Relaxed surfaces of BiLuSe2 (R-3m)

Miller indices refer to the conventional cell with roughly a = 3.9 Å, c = 27.2 Å. A slab's termination, or an adsorbate's site, needn't be the most stable one. Unless it was free, the lattice is the bulk crystal's, which may come from another functional.

A (01-12) slab (5 Bi, 5 Lu and 10 Se atoms), relaxed in r2SCAN+rVV10 with the first 6 atoms held:
20
Lattice="3.8894 0 0 0 9.2124 0 0 0 29.7069" pbc="T T F"
Se 1.945 0.322 12.287
Se 0 3.143 14.153
Lu 1.945 1.322 14.853
Bi 0 5.928 14.853
Se 0 8.714 15.554
Se 1.945 2.322 17.42
Se 0 5.418 7.759
Lu 1.945 3.604 8.524
Se 0 1.684 8.76
Bi 0 7.47 9.525
Se 1.945 4 11.14
Lu 0 2.105 11.516
Bi 1.945 6.681 11.93
Bi 1.945 5.176 17.777
Lu 0 0.539 18.191
Se 1.945 7.857 18.567
Bi 0 4.387 20.182
Se 0 0.96 20.947
Lu 1.945 8.253 21.182
Se 0 6.438 21.948

A (0 1 -1 11) slab (14 Bi, 14 Lu and 28 Se atoms), relaxed in r2SCAN+rVV10 with the first 22 atoms held:
56
Lattice="7.7787 0 0 1.9447 15.2433 0 0 0 29.0598" pbc="T T F"
Se 3.889 14.198 11.921
Se 7.779 14.198 11.921
Lu 3.889 0.799 12.556
Lu 7.779 0.799 12.556
Se 1.945 2.644 13.19
Se 5.834 2.644 13.19
Bi 3.889 7.056 13.543
Bi 7.779 7.056 13.543
Se 1.945 11.469 13.895
Se 5.834 11.469 13.895
Lu 3.889 13.313 14.53
Lu 7.779 13.313 14.53
Se 1.945 15.158 15.164
Se 5.834 15.158 15.164
Bi 1.945 4.327 15.517
Bi 5.834 4.327 15.517
Se 3.889 8.74 15.87
Se 7.779 8.74 15.87
Lu 1.945 10.584 16.504
Lu 5.834 10.584 16.504
Se 3.889 12.429 17.139
Se 7.779 12.429 17.139
Se 1.944 4.867 8.027
Se 5.836 4.866 8.025
Bi 1.935 14.655 8.202
Lu 3.891 6.523 8.956
Lu 7.778 6.492 9.011
Se 1.939 8.487 9.362
Se 5.841 8.479 9.372
Bi 3.443 12.558 9.787
Bi 8.221 12.552 9.791
Se 3.889 1.634 9.916
Se 7.781 1.6 9.895
Lu 2.007 3.498 10.414
Lu 5.774 3.496 10.412
Se 7.779 5.211 11.349
Se 3.892 5.296 11.325
Bi 1.948 9.037 12.064
Bi 5.832 9.021 12.064
Bi 7.776 2.346 16.996
Bi 3.891 2.362 16.996
Se 5.831 6.087 17.735
Se 1.944 6.172 17.711
Lu 3.95 7.888 18.647
Lu 7.716 7.885 18.646
Se 5.834 9.749 19.144
Se 1.942 9.784 19.164
Bi 3.447 14.075 19.268
Bi 8.225 14.069 19.273
Se 3.882 2.904 19.688
Se 7.785 2.897 19.698
Lu 1.945 4.891 20.048
Lu 5.832 4.86 20.104
Bi 1.955 11.972 20.858
Se 3.887 6.517 21.035
Se 7.779 6.517 21.032

A (01-18) slab (7 Bi, 7 Lu and 14 Se atoms), relaxed in r2SCAN+rVV10 with the first 12 atoms held:
28
Lattice="3.8894 0 0 0 12.6691 0 0 0 30.1709" pbc="T T F"
Se 0 9.918 12.371
Bi 1.945 5.505 12.71
Lu 1.945 11.839 12.71
Se 0 1.091 13.049
Se 1.945 7.53 14.746
Bi 0 3.117 15.085
Lu 0 9.451 15.085
Se 1.945 11.372 15.425
Se 0 5.142 17.122
Bi 1.945 0.729 17.461
Lu 1.945 7.063 17.461
Se 0 8.984 17.8
Se 0 2.484 7.583
Se 0 6.298 8.008
Lu 1.945 4.288 8.209
Bi 1.945 9.595 8.738
Se 1.945 12.166 9.895
Lu 0 1.522 10.148
Bi 0 7.754 10.415
Se 1.945 3.394 10.749
Se 1.945 2.839 19.422
Bi 0 11.149 19.756
Lu 0 4.711 20.023
Se 1.945 6.737 20.276
Bi 1.945 9.308 21.433
Lu 1.945 1.946 21.962
Se 0 12.604 22.163
Se 0 3.75 22.588

A (01-15) slab (6 Bi, 6 Lu and 12 Se atoms), relaxed in r2SCAN+rVV10 with the first 11 atoms held:
24
Lattice="3.8894 0 0 1.9447 10.5518 0 0 0 31.0282" pbc="T T F"
Lu 3.889 2.588 11.898
Se 1.945 0.64 12
Bi 1.945 6.968 13.324
Se 3.889 2.744 14.648
Lu 1.945 0.796 14.75
Se 1.945 9.4 14.852
Bi 3.889 5.176 16.176
Se 1.945 0.952 17.5
Lu 1.945 9.556 17.602
Se 3.889 7.608 17.704
Bi 1.945 3.384 19.028
Se 3.889 6.372 8.548
Bi 1.945 10.213 8.477
Se 3.889 2.495 9.01
Lu 1.945 4.567 9.091
Bi 3.889 8.709 10.413
Se 1.945 4.546 11.747
Se 1.945 5.821 20.411
Se 1.945 9.689 20.369
Lu 3.889 7.794 20.595
Bi 3.889 2.072 21.221
Lu 1.945 5.581 23.072
Se 3.889 7.463 23.322
Se 3.889 3.616 23.448
